Relaxed structures: P63/mmc MoTe2(0001) on Immm Rb2PtS2(011)

4 cells of MoTe2(0001) on 2 of Rb2PtS2(011), with [11-20] along [100]; the film is strained by +2.7% and −0.8% in the plane and −0.6% along its normal. The learned potential PET-MAD placed the film on the substrate, for up to three pairs of terminations. DFT then relaxed up to 6 Å on each side of the interface, with the rest of the substrate held and the rest of the film rigid, and the same atoms of each slab alone.

The interface (16 Mo, 8 Pt, 16 Rb, 16 S and 32 Te atoms), relaxed in r2SCAN+rVV10:
88
Lattice="3.6415 0 0 0 12.191 0 0 0 64" pbc="T T F"
Rb 3.639 1.667 7.522
Rb 1.818 7.762 7.522
S 1.816 4.385 8.027
S 3.636 10.48 8.027
Pt 3.635 5.28 9.259
Pt 1.815 11.375 9.259
S 3.635 0.124 10.467
S 1.815 6.22 10.467
Rb 1.817 2.886 11.085
Rb 3.638 8.981 11.085
Rb 0 5.963 13.287
Rb 1.821 12.058 13.287
S 0 2.629 13.859
S 1.821 8.725 13.859
Pt 1.821 3.538 15.085
Pt 0 9.634 15.085
S 0 4.448 16.312
S 1.821 10.543 16.312
Rb 0 1.114 16.883
Rb 1.821 7.21 16.883
Rb 1.821 4.194 19.12
Rb 0 10.289 19.12
S 1.821 0.86 19.692
S 0 6.955 19.692
Pt 0 1.769 20.918
Pt 1.821 7.865 20.918
S 1.821 2.679 22.145
S 0 8.774 22.145
Rb 0 5.441 22.716
Rb 1.821 11.536 22.716
Rb 3.64 2.421 24.94
Rb 1.821 8.525 24.931
S 1.818 5.185 25.498
S 0 11.287 25.544
Pt 3.639 6.105 26.717
Pt 1.821 0.022 26.767
S 1.819 7 27.949
S 3.641 0.93 27.988
Rb 1.818 3.683 28.492
Rb 3.637 9.697 28.482
Te 3.464 5.199 31.741
Te 1.637 2.134 31.785
Te 1.64 8.276 31.757
Te 3.454 11.308 31.793
Mo 1.642 4.206 33.534
Mo 3.46 7.254 33.516
Mo 3.457 1.156 33.562
Mo 1.634 10.306 33.568
Te 1.637 2.171 35.335
Te 3.462 5.212 35.307
Te 1.639 8.237 35.313
Te 3.455 11.301 35.35
Te 3.458 1.179 38.814
Te 1.638 4.226 38.814
Te 3.458 7.274 38.814
Te 1.638 10.322 38.814
Mo 1.637 2.183 40.6
Mo 3.458 5.231 40.6
Mo 1.637 8.279 40.6
Mo 3.458 11.326 40.6
Te 3.456 1.18 42.386
Te 1.635 4.228 42.386
Te 3.456 7.276 42.386
Te 1.635 10.324 42.386
Te 1.633 2.169 45.884
Te 3.454 5.217 45.884
Te 1.633 8.264 45.884
Te 3.454 11.312 45.884
Mo 3.453 1.166 47.67
Mo 1.632 4.214 47.67
Mo 3.453 7.262 47.67
Mo 1.632 10.309 47.67
Te 1.634 2.17 49.454
Te 3.454 5.218 49.454
Te 1.634 8.266 49.454
Te 3.454 11.313 49.454
Te 3.461 1.211 52.925
Te 1.64 4.259 52.925
Te 3.461 7.307 52.925
Te 1.64 10.354 52.925
Mo 1.639 2.213 54.707
Mo 3.46 5.261 54.707
Mo 1.639 8.309 54.707
Mo 3.46 11.356 54.707
Te 3.46 1.212 56.487
Te 1.639 4.26 56.487
Te 3.46 7.307 56.487
Te 1.639 10.355 56.487

The strained slab of P63/mmc MoTe2(0001) alone (16 Mo and 32 Te atoms), relaxed in r2SCAN+rVV10:
48
Lattice="3.6415 0 0 0 12.191 0 0 0 38.4" pbc="T T F"
Te 1.639 2.172 6.846
Te 3.459 5.22 6.846
Te 1.639 8.269 6.846
Te 3.46 11.316 6.846
Mo 3.459 1.171 8.626
Mo 1.638 4.219 8.625
Mo 3.459 7.267 8.625
Mo 1.639 10.314 8.626
Te 1.64 2.174 10.408
Te 3.46 5.221 10.408
Te 1.64 8.268 10.408
Te 3.461 11.315 10.408
Te 3.454 1.215 13.882
Te 1.634 4.262 13.882
Te 3.454 7.31 13.882
Te 1.634 10.358 13.882
Mo 1.633 2.219 15.667
Mo 3.454 5.267 15.667
Mo 1.633 8.315 15.667
Mo 3.454 11.363 15.667
Te 3.452 1.216 17.454
Te 1.631 4.264 17.454
Te 3.452 7.312 17.454
Te 1.631 10.36 17.454
Te 1.629 2.205 20.952
Te 3.45 5.253 20.952
Te 1.629 8.301 20.952
Te 3.45 11.348 20.952
Mo 3.449 1.202 22.737
Mo 1.628 4.25 22.737
Mo 3.449 7.298 22.737
Mo 1.628 10.345 22.737
Te 1.63 2.206 24.521
Te 3.45 5.254 24.521
Te 1.63 8.302 24.521
Te 3.45 11.35 24.521
Te 3.457 1.247 27.992
Te 1.636 4.295 27.992
Te 3.457 7.343 27.992
Te 1.636 10.391 27.992
Mo 1.635 2.249 29.774
Mo 3.456 5.297 29.774
Mo 1.635 8.345 29.774
Mo 3.456 11.393 29.774
Te 3.456 1.248 31.554
Te 1.635 4.296 31.554
Te 3.456 7.343 31.554
Te 1.635 10.391 31.554
